Relaxed point defects in LiAl5Te8 (P-42m)

Each is one defect in a periodic cell, named by the atoms that it adds and removes. Nearby atoms may have rearranged, and its site needn't be the most stable one. Unless it was free, the lattice is the bulk crystal's, which may come from another functional.

One Te vacancy (Al20Li4Te31, charge +2), relaxed in r2SCAN:
55
Lattice="11.9118 0 0 0 11.9118 0 0 0 12.5447" pbc="T T T"
Li 5.88 5.905 0.001
Te 7.534 1.525 1.618
Te 4.299 4.251 1.609
Te 10.29 4.408 1.592
Te 1.574 7.479 1.616
Te 7.554 7.512 1.56
Te 4.452 10.256 1.587
Te 10.553 10.508 1.693
Al 6.004 2.985 3.109
Al 3.024 5.949 3.111
Al 8.948 0.01 3.157
Al 8.897 6.005 3.16
Al 0.063 8.907 3.153
Al 6.047 8.873 3.154
Al 11.439 3.491 3.61
Al 3.494 11.419 3.59
Te 7.332 4.577 4.826
Te 4.575 7.341 4.811
Te 10.516 7.372 4.81
Te 7.381 10.511 4.82
Te 4.59 1.471 4.864
Te 10.489 1.45 4.896
Te 1.462 4.61 4.886
Te 1.441 10.493 4.898
Al 2.938 2.945 6.348
Al 8.861 3.018 6.34
Al 3.007 8.861 6.337
Al 8.931 8.924 6.276
Te 1.362 1.375 7.701
Te 7.309 1.4 7.693
Te 4.531 4.55 7.688
Te 10.479 4.579 7.694
Te 1.384 7.329 7.71
Te 7.349 7.355 7.674
Te 4.569 10.485 7.682
Te 10.498 10.508 7.676
Al 8.907 0.008 9.347
Al 2.992 11.906 9.344
Al 5.931 2.989 9.379
Al 11.893 3.002 9.354
Al 2.966 5.948 9.39
Al 8.908 5.988 9.378
Al 5.969 8.923 9.369
Al 11.901 8.935 9.358
Te 4.362 1.566 10.881
Te 10.285 1.621 10.856
Te 1.532 4.391 10.892
Te 7.485 4.422 10.875
Te 4.399 7.514 10.884
Te 10.321 7.56 10.889
Te 1.605 10.317 10.85
Te 7.514 10.36 10.872
Li 11.819 11.841 12.221
Li 5.962 0.033 12.476
Li 11.901 5.999 12.477

One Te vacancy (Al20Li4Te31, charge -2), loosely relaxed in r2SCAN:
55
Lattice="11.9118 0 0 0 11.9118 0 0 0 12.5447" pbc="T T T"
Li 5.908 5.96 0.042
Li 11.868 6.007 0.024
Te 1.54 1.502 1.673
Te 7.486 1.516 1.704
Te 10.378 4.35 1.66
Te 4.4 4.358 1.708
Te 7.532 7.49 1.653
Te 4.372 10.327 1.657
Te 10.447 10.377 1.654
Te 1.565 7.399 1.777
Al 3.045 0.039 3.236
Al 0.064 2.987 3.233
Al 8.934 5.894 3.168
Al 0.041 8.934 3.219
Al 5.932 8.895 3.161
Al 8.968 11.888 3.185
Al 5.85 2.847 3.274
Al 2.907 5.752 3.331
Te 7.316 4.536 4.831
Te 4.563 7.291 4.839
Te 10.501 7.345 4.828
Te 7.344 10.5 4.818
Te 10.516 1.413 4.884
Te 1.446 10.511 4.901
Te 4.419 1.423 4.963
Te 1.401 4.35 5.028
Al 8.89 8.895 6.237
Al 8.929 3.032 6.262
Al 3.047 8.903 6.262
Al 2.365 2.461 7.404
Te 10.433 4.688 7.633
Te 4.689 10.443 7.603
Te 10.481 10.495 7.602
Te 7.353 1.473 7.681
Te 4.336 4.365 7.745
Te 1.471 7.34 7.679
Te 7.328 7.346 7.734
Al 3.046 0.31 8.848
Al 0.297 3.1 8.967
Al 8.997 0.092 9.284
Al 0.065 8.992 9.26
Al 5.948 3.037 9.407
Al 3.032 5.978 9.438
Al 8.95 5.993 9.385
Al 5.982 8.98 9.387
Te 1.645 10.609 10.502
Te 10.566 1.68 10.577
Te 4.407 1.517 10.811
Te 10.412 7.609 10.842
Te 7.57 10.462 10.84
Te 7.527 4.449 10.922
Te 1.504 4.496 10.887
Te 4.413 7.601 10.945
Li 0.051 0.063 12.357
Li 5.924 11.907 12.54

One Te vacancy (Al20Li4Te31, charge +1, atomic moments summing to 0.3 μB), relaxed in r2SCAN:
55
Lattice="11.9118 0 0 0 11.9118 0 0 0 12.5447" pbc="T T T"
Te 7.536 1.5 1.61
Te 4.318 4.253 1.585
Te 10.31 4.387 1.584
Te 1.6 7.468 1.618
Te 7.527 7.523 1.558
Te 4.438 10.282 1.592
Te 10.547 10.479 1.666
Al 6.006 2.977 3.088
Al 3.017 5.903 3.13
Al 8.907 5.962 3.093
Al 0.074 8.902 3.138
Al 6.025 8.879 3.148
Al 8.972 0.006 3.162
Al 3.521 11.405 3.634
Al 11.015 3.847 3.988
Te 7.318 4.565 4.796
Te 4.585 7.333 4.802
Te 10.505 7.372 4.774
Te 7.376 10.505 4.805
Te 10.509 1.37 4.873
Te 4.605 1.482 4.863
Te 1.492 4.635 4.898
Te 1.437 10.489 4.901
Al 8.913 2.975 6.236
Al 2.946 2.991 6.313
Al 3.002 8.842 6.322
Al 8.942 8.925 6.256
Te 1.391 1.393 7.683
Te 7.335 1.418 7.691
Te 4.554 4.547 7.705
Te 10.478 4.546 7.679
Te 1.375 7.338 7.722
Te 7.371 7.342 7.664
Te 4.564 10.471 7.673
Te 10.509 10.502 7.677
Al 2.999 0.005 9.333
Al 8.906 0.001 9.334
Al 11.893 2.992 9.345
Al 5.954 2.982 9.382
Al 2.964 5.936 9.382
Al 8.933 5.968 9.368
Al 5.977 8.908 9.351
Al 11.905 8.94 9.37
Te 4.373 1.561 10.883
Te 10.297 1.598 10.851
Te 1.527 4.387 10.889
Te 7.503 4.42 10.88
Te 4.399 7.51 10.87
Te 10.338 7.54 10.89
Te 1.603 10.345 10.851
Te 7.516 10.345 10.862
Li 11.849 11.876 12.277
Li 5.97 0.021 12.476
Li 5.889 5.913 12.538
Li 11.893 5.983 12.522

One Te vacancy (Al20Li4Te31, charge -1, atomic moments summing to 0.4 μB), relaxed in r2SCAN:
55
Lattice="11.9118 0 0 0 11.9118 0 0 0 12.5447" pbc="T T T"
Li 5.912 0.016 0
Li 5.91 5.94 0.025
Li 11.888 5.94 0.003
Te 7.523 7.48 1.645
Te 1.548 1.515 1.677
Te 10.378 4.325 1.678
Te 4.392 4.358 1.744
Te 4.366 10.341 1.673
Te 10.408 10.38 1.66
Te 7.422 1.527 1.792
Te 1.546 7.384 1.784
Al 3.003 0.022 3.243
Al 0.056 2.965 3.246
Al 8.924 5.891 3.162
Al 0.009 8.927 3.21
Al 5.936 8.893 3.157
Al 8.952 11.887 3.216
Al 2.926 5.79 3.346
Al 5.823 2.895 3.351
Te 10.489 7.331 4.824
Te 7.336 10.481 4.834
Te 10.526 1.399 4.899
Te 7.321 4.562 4.871
Te 4.569 7.313 4.859
Te 1.408 10.513 4.893
Te 4.37 1.402 5.037
Te 1.397 4.369 5.044
Al 8.883 8.872 6.245
Al 8.943 3.025 6.258
Al 3.033 8.933 6.252
Al 2.521 2.541 7.099
Te 10.488 4.647 7.628
Te 4.636 10.492 7.627
Te 10.483 10.474 7.598
Te 7.363 1.465 7.666
Te 4.418 4.423 7.701
Te 1.472 7.364 7.671
Te 7.333 7.343 7.766
Al 3 0.326 8.925
Al 0.327 3.023 8.936
Al 8.991 0.065 9.261
Al 0.054 8.983 9.269
Al 5.982 3.048 9.377
Al 3.053 5.998 9.385
Al 8.986 5.976 9.396
Al 5.972 9.002 9.399
Te 10.604 1.654 10.526
Te 1.617 10.626 10.528
Te 4.396 1.571 10.785
Te 1.538 4.449 10.786
Te 7.558 4.421 10.921
Te 4.398 7.599 10.935
Te 10.429 7.594 10.865
Te 7.567 10.477 10.852
Li 0.019 0.062 12.417

One Te vacancy (Al20Li4Te31, charge -3, atomic moments summing to 0.3 μB), loosely relaxed in r2SCAN:
55
Lattice="11.9118 0 0 0 11.9118 0 0 0 12.5447" pbc="T T T"
Li 5.957 5.986 0.004
Li 11.86 6.043 0.006
Li 6.02 11.88 0.017
Te 1.531 1.502 1.641
Te 7.566 1.544 1.649
Te 4.442 4.408 1.643
Te 10.364 4.404 1.63
Te 1.571 7.534 1.643
Te 7.537 7.516 1.688
Te 4.421 10.356 1.657
Te 10.416 10.382 1.694
Al 8.982 0.03 3.208
Al 3.074 0.082 3.214
Al 5.888 2.863 3.2
Al 0.096 3.063 3.181
Al 2.892 5.857 3.184
Al 8.95 5.92 3.192
Al 5.948 8.933 3.196
Al 0.067 8.955 3.211
Te 7.328 4.535 4.826
Te 4.538 7.32 4.814
Te 10.532 7.362 4.843
Te 7.351 10.549 4.849
Te 4.45 1.492 4.888
Te 10.556 1.464 4.864
Te 1.443 4.495 4.856
Te 1.461 10.548 4.884
Al 8.928 8.939 6.229
Al 8.946 3.034 6.274
Al 3.045 8.937 6.274
Al 2.194 2.171 7.413
Te 10.514 10.526 7.634
Te 7.36 1.468 7.696
Te 4.198 4.199 7.736
Te 10.498 4.609 7.666
Te 1.47 7.351 7.681
Te 7.355 7.356 7.674
Te 4.624 10.485 7.669
Al 2.947 0.306 9.082
Al 0.323 2.928 9.099
Al 8.977 0.075 9.323
Al 8.958 5.959 9.315
Al 0.067 8.977 9.295
Al 5.966 8.952 9.33
Al 5.885 3.01 9.408
Al 3.009 5.891 9.409
Te 10.476 1.638 10.715
Te 1.609 10.502 10.679
Te 10.379 7.574 10.809
Te 7.557 10.392 10.821
Te 4.47 1.497 10.942
Te 1.486 4.494 10.938
Te 7.505 4.453 10.859
Te 4.421 7.535 10.874
Li 11.904 0.017 12.421

One Li vacancy (Al20Li3Te32, charge -1), relaxed in r2SCAN:
55
Lattice="11.9118 0 0 0 11.9118 0 0 0 12.5447" pbc="T T T"
Li 5.939 0.016 0.001
Li 11.897 5.973 -0.001
Te 1.494 1.448 1.621
Te 10.462 10.418 1.621
Te 7.533 1.522 1.664
Te 4.409 4.373 1.654
Te 10.39 4.377 1.666
Te 1.56 7.494 1.671
Te 7.54 7.501 1.655
Te 4.418 10.351 1.672
Al 2.959 0.013 3.165
Al 0.057 2.925 3.159
Al 5.974 2.951 3.171
Al 2.985 5.934 3.175
Al 8.96 5.935 3.172
Al 5.979 8.926 3.175
Al 11.896 8.95 3.165
Al 8.986 11.856 3.157
Te 4.558 1.397 4.847
Te 7.352 4.558 4.843
Te 4.563 7.348 4.84
Te 10.513 7.354 4.848
Te 10.513 1.398 4.852
Te 1.405 4.548 4.852
Te 1.407 10.503 4.864
Te 7.364 10.508 4.851
Al 2.987 2.977 6.269
Al 8.937 2.975 6.253
Al 2.983 8.928 6.263
Al 8.934 8.927 6.269
Te 1.415 1.416 7.684
Te 7.367 1.414 7.691
Te 10.499 4.544 7.69
Te 4.551 4.556 7.702
Te 1.405 7.373 7.698
Te 7.358 7.363 7.703
Te 4.539 10.508 7.696
Te 10.493 10.498 7.687
Al 8.961 0.037 9.38
Al 11.874 2.948 9.378
Al 5.956 2.974 9.369
Al 2.964 5.963 9.37
Al 8.942 5.959 9.369
Al 5.947 8.948 9.37
Al 0.03 8.977 9.389
Al 2.939 11.887 9.388
Te 10.415 1.497 10.915
Te 4.385 1.563 10.877
Te 1.527 4.413 10.866
Te 7.506 4.409 10.882
Te 4.363 7.548 10.892
Te 10.354 7.53 10.878
Te 7.497 10.383 10.868
Te 1.44 10.477 10.922
Li 5.935 5.977 12.539

One Al vacancy (Al19Li4Te32, charge -3), relaxed in r2SCAN:
55
Lattice="11.9118 0 0 0 11.9118 0 0 0 12.5447" pbc="T T T"
Li 5.967 5.997 0.005
Li 11.87 11.9 0.006
Te 1.533 1.504 1.643
Te 7.531 1.534 1.642
Te 4.452 4.42 1.642
Te 10.357 4.391 1.625
Te 1.563 7.509 1.625
Te 4.422 10.337 1.641
Te 7.531 7.505 1.711
Te 10.362 10.336 1.711
Al 8.934 0.016 3.205
Al 3.098 0.081 3.2
Al 5.874 2.857 3.2
Al 0.105 3.078 3.185
Al 2.878 5.85 3.184
Al 8.953 5.905 3.199
Al 0.049 8.913 3.2
Al 5.939 8.934 3.205
Te 10.53 1.437 4.821
Te 1.46 4.497 4.85
Te 7.341 4.521 4.834
Te 4.518 7.338 4.821
Te 1.434 10.526 4.835
Te 4.472 1.483 4.863
Te 10.529 7.337 4.869
Te 7.332 10.535 4.883
Al 8.934 2.972 6.265
Al 2.983 8.933 6.265
Al 8.934 8.933 6.261
Te 1.47 1.461 7.69
Te 7.35 1.455 7.733
Te 4.493 4.485 7.69
Te 10.522 4.497 7.718
Te 1.459 7.345 7.718
Te 7.35 7.349 7.672
Te 4.502 10.517 7.732
Te 10.517 10.518 7.672
Al 8.932 5.926 9.34
Al 0.031 8.937 9.34
Al 5.926 8.927 9.35
Al 8.938 0.029 9.35
Al 2.859 0.094 9.367
Al 0.092 2.857 9.357
Al 5.863 3.099 9.367
Al 3.097 5.861 9.358
Te 10.336 7.533 10.838
Te 7.505 10.36 10.843
Te 4.413 1.546 10.908
Te 10.325 1.561 10.918
Te 1.511 4.442 10.891
Te 7.522 4.426 10.912
Te 4.393 7.541 10.918
Te 1.531 10.348 10.911
Li 11.875 5.991 12.532
Li 5.96 11.908 12.54

One interstitial Te atom (Al20Li4Te33, charge -2), loosely relaxed in r2SCAN:
57
Lattice="11.9118 0 0 0 11.9118 0 0 0 12.5447" pbc="T T T"
Li 5.915 6.033 0.004
Li 5.942 0.007 0.065
Te 7.524 1.769 1.476
Te 10.574 4.307 1.496
Te 7.64 7.518 1.497
Te 1.658 7.583 1.537
Te 10.475 10.545 1.477
Te 1.77 1.547 1.675
Te 4.408 4.507 1.687
Te 4.656 10.243 1.803
Al 9.127 5.935 2.923
Al 9.052 0.262 2.956
Al 0.072 9.045 2.984
Al 0.202 3.031 3.142
Al 6.006 3.062 3.143
Al 2.969 6.068 3.192
Al 3.172 11.851 3.173
Al 6.381 8.856 3.421
Te 10.642 7.39 4.519
Te 7.567 10.994 4.648
Te 7.483 4.657 4.734
Te 10.613 1.544 4.753
Te 1.446 10.56 4.791
Te 4.652 1.464 4.852
Te 1.427 4.64 4.873
Te 4.535 7.355 4.871
Al 8.239 8.415 5.212
Al 3.004 3.001 6.239
Al 8.992 3.063 6.22
Al 2.982 8.952 6.24
Te 1.446 1.448 7.686
Te 7.447 1.494 7.73
Te 4.527 4.527 7.742
Te 10.466 4.659 7.747
Te 1.375 7.483 7.742
Te 8.902 8.878 7.67
Te 4.616 10.475 7.684
Te 10.915 10.956 7.824
Te 6.88 6.838 8.015
Al 0 3.049 9.349
Al 3.048 0.016 9.351
Al 9.06 0.103 9.418
Al 6.014 3.015 9.438
Al 2.967 6.045 9.38
Al 8.849 5.96 9.537
Al 5.933 8.865 9.454
Al 0.04 9.126 9.453
Te 4.422 1.576 10.894
Te 1.574 4.444 10.858
Te 10.372 7.607 10.943
Te 7.504 10.449 10.862
Te 10.387 1.727 10.975
Te 4.261 7.581 11.017
Te 1.694 10.447 10.987
Te 7.507 4.336 11.096
Li 0.153 0.199 12.485
Li 0.069 6.042 12.502

One interstitial Te atom (Al20Li4Te33, charge -1, atomic moments summing to 0.4 μB), relaxed in r2SCAN:
57
Lattice="11.9118 0 0 0 11.9118 0 0 0 12.5447" pbc="T T T"
Te 7.559 1.681 1.541
Te 10.47 4.356 1.541
Te 7.577 7.534 1.547
Te 4.392 10.416 1.519
Te 10.484 10.454 1.525
Te 1.687 7.52 1.577
Te 1.662 1.63 1.657
Te 4.464 4.456 1.681
Al 9.023 0.115 3.003
Al 9.057 5.96 3.02
Al 0.123 9 3.023
Al 6.009 9.033 3.019
Al 3.076 0.048 3.141
Al 6.038 3.028 3.163
Al 0.098 3.05 3.163
Al 3.042 6.012 3.191
Te 10.691 7.337 4.57
Te 7.359 10.704 4.559
Te 4.635 1.446 4.834
Te 10.556 1.474 4.785
Te 7.46 4.626 4.791
Te 4.637 7.47 4.79
Te 1.476 10.556 4.786
Te 1.451 4.63 4.876
Al 8.382 8.385 5.331
Al 3.026 3.007 6.259
Al 8.997 3.042 6.261
Al 3.045 8.998 6.26
Te 7.468 1.444 7.72
Te 1.471 1.465 7.703
Te 4.566 4.558 7.71
Te 10.493 4.65 7.74
Te 1.436 7.484 7.719
Te 8.964 8.971 7.741
Te 4.642 10.511 7.733
Te 10.992 10.991 7.868
Te 6.923 6.907 7.997
Al 3.052 0.034 9.386
Al 9.091 0.099 9.445
Al 6.034 3.011 9.398
Al 0.021 3.056 9.371
Al 3.003 6.041 9.377
Al 8.878 5.954 9.521
Al 5.948 8.889 9.491
Al 0.103 9.112 9.462
Te 4.42 1.64 10.885
Te 1.591 4.468 10.861
Te 10.406 7.595 10.928
Te 7.533 10.451 10.906
Te 10.408 1.735 10.995
Te 4.291 7.57 11.028
Te 1.716 10.443 11.016
Te 7.536 4.319 11.058
Li 5.973 0.101 12.516
Li 0.114 0.158 12.502
Li 0.057 6.017 12.525
Li 5.944 5.994 12.518

One interstitial Li atom (Al20Li5Te32, charge +1), relaxed in r2SCAN:
57
Lattice="11.9118 0 0 0 11.9118 0 0 0 12.5447" pbc="T T T"
Li 2.952 3.005 0
Li 11.824 6.041 0.045
Li 5.992 11.873 0.029
Te 7.544 1.529 1.646
Te 4.422 10.324 1.647
Te 1.476 1.441 1.714
Te 10.359 4.387 1.655
Te 4.516 4.478 1.715
Te 1.567 7.505 1.654
Te 7.543 7.507 1.661
Te 10.362 10.323 1.662
Al 6.021 2.929 3.2
Al 11.887 2.993 3.204
Al 8.944 5.947 3.186
Al 2.962 5.979 3.204
Al 0.008 8.92 3.187
Al 5.983 8.917 3.182
Al 3.023 11.848 3.2
Al 8.949 11.881 3.182
Te 4.559 1.395 4.842
Te 10.516 1.391 4.855
Te 1.398 4.556 4.854
Te 7.356 4.555 4.863
Te 4.564 7.35 4.857
Te 10.516 7.349 4.857
Te 1.398 10.511 4.864
Te 7.353 10.512 4.86
Al 2.98 2.974 6.264
Al 8.939 2.973 6.266
Al 2.98 8.927 6.265
Al 8.935 8.93 6.268
Te 1.405 1.41 7.697
Te 7.364 1.403 7.683
Te 4.544 4.55 7.697
Te 10.504 4.554 7.687
Te 1.402 7.363 7.688
Te 7.356 7.357 7.685
Te 4.551 10.502 7.683
Te 10.509 10.509 7.685
Al 5.996 3.009 9.336
Al 11.865 2.952 9.346
Al 3.003 6.002 9.347
Al 2.946 11.87 9.335
Al 8.93 5.97 9.362
Al 5.963 8.936 9.361
Al 11.896 8.936 9.362
Al 8.931 11.904 9.361
Te 4.484 1.47 10.822
Te 1.431 4.525 10.833
Te 10.32 1.572 10.897
Te 7.505 4.42 10.884
Te 4.384 7.547 10.897
Te 10.314 7.552 10.885
Te 1.535 10.361 10.884
Te 7.515 10.352 10.875
Li 5.989 6.028 12.505
Li 11.839 11.878 12.504

One interstitial Al atom (Al21Li4Te32, charge +3), relaxed in r2SCAN:
57
Lattice="11.9118 0 0 0 11.9118 0 0 0 12.5447" pbc="T T T"
Li 6.07 11.797 0.118
Li 11.757 6.11 0.155
Te 1.48 1.452 1.594
Te 7.585 1.529 1.613
Te 10.314 4.39 1.631
Te 4.503 4.474 1.595
Te 1.566 7.553 1.632
Te 4.427 10.281 1.614
Te 7.529 7.488 1.668
Te 10.377 10.339 1.669
Al 6.059 2.879 3.174
Al 11.847 3.049 3.184
Al 2.907 6.019 3.184
Al 8.939 5.959 3.204
Al 5.996 8.915 3.19
Al 11.907 8.927 3.203
Al 3.074 11.807 3.173
Al 8.951 11.873 3.19
Te 4.548 1.405 4.806
Te 10.541 1.396 4.835
Te 7.326 4.549 4.849
Te 1.401 4.554 4.827
Te 4.557 7.327 4.834
Te 1.406 10.538 4.848
Te 10.523 7.343 4.871
Te 7.341 10.526 4.866
Al 2.978 2.976 6.265
Al 8.944 2.977 6.258
Al 2.977 8.922 6.262
Al 8.931 8.935 6.26
Te 1.411 1.429 7.743
Te 7.35 1.41 7.692
Te 4.526 4.543 7.742
Te 10.523 4.545 7.709
Te 1.407 7.341 7.709
Te 7.35 7.352 7.667
Te 4.546 10.518 7.691
Te 10.514 10.515 7.668
Al 6.042 3.057 9.349
Al 8.927 5.982 9.345
Al 5.97 8.932 9.344
Al 11.884 8.938 9.345
Al 8.934 11.896 9.345
Al 11.823 2.91 9.384
Al 3.045 6.044 9.383
Al 2.897 11.824 9.35
Te 4.503 1.451 10.936
Te 10.272 1.572 10.929
Te 7.542 4.426 10.907
Te 10.335 7.53 10.872
Te 4.383 7.594 10.929
Te 1.528 10.324 10.908
Te 7.512 10.354 10.857
Te 1.435 4.521 10.986
Li 6.042 6.086 12.42
Li 11.78 11.824 12.421
Al 2.981 2.974 12.528

One interstitial Al atom (Al21Li4Te32, charge +2, atomic moments summing to 0.4 μB), relaxed in r2SCAN:
57
Lattice="11.9118 0 0 0 11.9118 0 0 0 12.5447" pbc="T T T"
Al 2.873 3.082 0.046
Li 11.798 6.068 0.083
Li 6.044 11.822 0.118
Te 7.583 1.519 1.635
Te 10.35 4.388 1.636
Te 1.567 7.516 1.636
Te 4.436 10.282 1.635
Te 1.495 1.39 1.673
Te 4.564 4.459 1.673
Te 7.54 7.498 1.667
Te 10.368 10.327 1.668
Al 6.076 2.894 3.205
Al 11.869 3.017 3.193
Al 8.945 5.946 3.191
Al 2.938 5.997 3.192
Al 0.009 8.921 3.192
Al 5.996 8.907 3.199
Al 3.06 11.791 3.203
Al 8.958 11.87 3.199
Te 4.563 1.391 4.814
Te 1.403 4.552 4.833
Te 10.525 1.404 4.851
Te 7.346 4.555 4.854
Te 4.55 7.342 4.852
Te 10.526 7.339 4.856
Te 1.401 10.521 4.853
Te 7.344 10.521 4.871
Al 2.988 2.966 6.249
Al 8.923 2.99 6.275
Al 2.965 8.944 6.276
Al 8.938 8.929 6.255
Te 1.426 1.412 7.714
Te 7.337 1.404 7.705
Te 4.542 4.528 7.714
Te 10.511 4.561 7.673
Te 1.393 7.354 7.672
Te 7.359 7.364 7.681
Te 4.552 10.53 7.704
Te 10.503 10.507 7.681
Al 11.821 2.935 9.307
Al 3.02 6.046 9.307
Al 8.939 5.977 9.349
Al 11.891 8.927 9.349
Al 6.011 3.041 9.369
Al 5.965 8.938 9.358
Al 2.914 11.854 9.369
Al 8.929 11.901 9.358
Te 1.405 4.549 10.796
Te 10.31 1.578 10.896
Te 7.537 4.425 10.901
Te 4.376 7.556 10.896
Te 10.315 7.552 10.882
Te 1.53 10.33 10.903
Te 7.502 10.365 10.875
Te 4.459 1.495 10.962
Li 6.033 6.074 12.44
Li 11.791 11.834 12.441

Te in place of one Li atom (Al20Li3Te33, charge +1), relaxed in r2SCAN:
56
Lattice="11.9118 0 0 0 11.9118 0 0 0 12.5447" pbc="T T T"
Li 5.931 0.013 0.043
Li 11.885 5.972 0.042
Li 5.836 5.947 0.063
Te 1.495 1.394 1.734
Te 7.556 1.528 1.661
Te 4.359 4.296 1.661
Te 10.401 4.355 1.681
Te 7.474 7.422 1.67
Te 1.595 7.478 1.684
Te 4.42 10.339 1.697
Te 10.246 10.109 1.826
Al 0.056 2.93 3.197
Al 5.985 2.953 3.177
Al 3.005 5.903 3.191
Al 8.96 5.913 3.178
Al 5.97 8.901 3.189
Al 3.016 11.908 3.232
Al 8.945 11.903 3.222
Al 0.094 8.873 3.272
Te 7.344 4.564 4.845
Te 4.604 1.393 4.88
Te 10.517 1.387 4.877
Te 1.403 4.542 4.871
Te 4.57 7.325 4.861
Te 10.521 7.311 4.881
Te 1.418 10.512 4.909
Te 7.352 10.494 4.87
Al 3.01 2.982 6.246
Al 8.901 2.963 6.235
Al 2.979 8.897 6.26
Al 8.951 8.926 6.254
Te 7.29 1.412 7.64
Te 10.456 4.611 7.626
Te 1.406 1.412 7.69
Te 4.55 4.565 7.694
Te 1.4 7.315 7.666
Te 7.352 7.389 7.691
Te 4.552 10.498 7.672
Te 10.526 10.511 7.7
Al 0.084 3.148 9.236
Al 3.064 0.075 9.314
Al 5.925 2.974 9.345
Al 11.855 8.853 9.323
Al 8.875 11.903 9.288
Al 2.979 5.974 9.353
Al 8.912 5.984 9.351
Al 5.978 8.98 9.358
Te 10.105 1.924 10.623
Te 1.741 10.165 10.799
Te 4.375 1.594 10.924
Te 1.565 4.442 10.894
Te 7.447 4.448 10.863
Te 10.311 7.517 10.913
Te 4.352 7.603 10.877
Te 7.506 10.399 10.89
Te 11.334 11.536 11.777

Te in place of one Li atom (Al20Li3Te33, charge +3), loosely relaxed in r2SCAN:
56
Lattice="11.9118 0 0 0 11.9118 0 0 0 12.5447" pbc="T T T"
Te 11.656 0.255 0.21
Li 5.689 6.22 0.18
Te 7.568 1.515 1.62
Te 10.395 4.344 1.619
Te 1.83 1.681 1.692
Te 4.399 4.329 1.694
Te 1.62 7.42 1.663
Te 7.581 7.512 1.693
Te 10.231 10.081 1.694
Te 4.492 10.291 1.663
Al 6.031 2.93 3.174
Al 0.015 3.006 3.206
Al 3.004 5.894 3.242
Al 8.98 5.881 3.172
Al 0.104 8.801 3.217
Al 6.018 8.908 3.241
Al 3.11 11.809 3.217
Al 8.906 11.896 3.207
Te 10.557 1.355 4.823
Te 7.362 4.549 4.837
Te 1.39 10.522 4.814
Te 4.612 1.376 4.853
Te 1.396 4.522 4.911
Te 4.579 7.333 4.868
Te 10.537 7.297 4.852
Te 7.389 10.516 4.912
Al 8.945 2.967 6.229
Al 2.98 8.93 6.22
Al 2.991 2.916 6.277
Al 8.996 8.919 6.275
Te 1.35 7.362 7.597
Te 4.549 10.56 7.597
Te 1.413 1.337 7.732
Te 7.319 1.459 7.675
Te 4.534 4.549 7.668
Te 10.453 4.594 7.676
Te 7.363 7.378 7.668
Te 10.574 10.497 7.732
Al 2.874 5.933 9.243
Al 5.979 9.038 9.243
Al 0.03 3.045 9.268
Al 8.866 11.882 9.267
Al 5.915 3.022 9.38
Al 8.889 5.997 9.38
Al 0.012 8.839 9.372
Al 3.073 11.9 9.371
Te 10.083 1.829 10.681
Te 4.116 7.796 10.745
Te 4.403 1.562 10.922
Te 1.564 4.402 10.853
Te 7.216 4.695 10.91
Te 10.348 7.51 10.922
Te 7.51 10.347 10.854
Te 1.889 10.024 11.002
Li 0.009 5.934 12.538
Li 5.978 11.902 12.538

Te in place of one Li atom (Al20Li3Te33, charge -1), loosely relaxed in r2SCAN:
56
Lattice="11.9118 0 0 0 11.9118 0 0 0 12.5447" pbc="T T T"
Li 5.912 11.849 0.009
Te 0.145 1.501 0.389
Te 7.541 1.433 1.646
Te 10.206 4.556 1.611
Te 4.63 4.535 1.679
Te 1.587 7.427 1.683
Te 7.604 7.616 1.665
Te 4.42 10.2 1.677
Te 10.553 10.278 1.701
Te 2.31 1.764 2.159
Al 11.763 2.787 2.714
Al 8.993 11.754 3.135
Al 6.026 2.91 3.171
Al 2.99 5.875 3.212
Al 8.888 6.012 3.228
Al 0.014 8.791 3.241
Al 5.977 8.854 3.212
Al 3.151 11.628 3.395
Te 10.559 1.363 4.695
Te 1.324 4.537 4.76
Te 7.341 10.489 4.85
Te 7.358 4.511 4.861
Te 4.577 7.282 4.87
Te 10.484 7.29 4.939
Te 1.412 10.378 4.947
Te 4.672 1.387 4.961
Al 8.999 2.923 6.18
Al 2.905 2.997 6.182
Al 3.004 8.82 6.32
Al 8.888 8.905 6.267
Te 7.343 1.401 7.605
Te 10.508 4.525 7.649
Te 10.463 10.478 7.648
Te 1.382 1.404 7.661
Te 4.475 4.522 7.681
Te 1.378 7.298 7.692
Te 7.326 7.335 7.693
Te 4.525 10.464 7.697
Al 5.916 2.958 9.301
Al 8.922 5.92 9.321
Al 11.907 8.918 9.319
Al 8.837 11.83 9.285
Al 2.91 11.874 9.343
Al 11.868 2.952 9.356
Al 2.915 5.916 9.387
Al 5.898 8.891 9.376
Te 10.013 1.714 10.719
Te 4.414 1.491 10.832
Te 7.353 4.503 10.821
Te 10.361 7.465 10.828
Te 1.312 10.51 10.827
Te 1.54 4.329 10.906
Te 4.246 7.587 10.896
Te 7.484 10.286 10.871
Li 11.901 5.947 12.528
Li 5.978 6.193 12.508
